Relaxed crystal structures

CdZn4S5 (P3m1), relaxed in r2SCAN+rVV10:
{"group": "P3m1", "cell": {"a": 3.846, "c": 31.869}, "sites": [["Cd", "1a", 0, 0, 0], ["Cd", "1a", 0, 0, 0.2095], ["Zn", "1a", 0, 0, 0.4091], ["Zn", "1a", 0, 0, 0.6028], ["Zn", "1a", 0, 0, 0.7965], ["Zn", "1b", "1/3", "2/3", 0.1026], ["Zn", "1b", "1/3", "2/3", 0.3123], ["Zn", "1b", "1/3", "2/3", 0.506], ["Zn", "1b", "1/3", "2/3", 0.6996], ["Zn", "1b", "1/3", "2/3", 0.8931], ["S", "1a", 0, 0, 0.0789], ["S", "1a", 0, 0, 0.2884], ["S", "1a", 0, 0, 0.4821], ["S", "1a", 0, 0, 0.6758], ["S", "1a", 0, 0, 0.8695], ["S", "1b", "1/3", "2/3", 0.1752], ["S", "1b", "1/3", "2/3", 0.3853], ["S", "1b", "1/3", "2/3", 0.5789], ["S", "1b", "1/3", "2/3", 0.7726], ["S", "1b", "1/3", "2/3", 0.9657]]}

CdZn4S5 (I-4), relaxed in r2SCAN+rVV10:
{"group": "I-4", "cell": {"a": 8.626, "c": 5.47}, "sites": [["Cd", "2a", 0, 0, 0], ["Zn", "8g", 0.1957, 0.4009, -0.0006], ["S", "2c", 0, 0.5, 0.25], ["S", "8g", 0.211, 0.8926, 0.269]]}

CuCdAlS3 (C2221), relaxed in r2SCAN+rVV10:
{"group": "C222_1", "cell": {"a": 16.498, "b": 5.437, "c": 5.421}, "sites": [["Cd", "4a", 0.2465, 0, 0], ["Cu", "4a", 0.5758, 0, 0], ["Al", "4a", 0.9235, 0, 0], ["S", "4b", 0, 0.2434, 0.25], ["S", "8c", 0.1516, 0.2513, 0.7407]]}
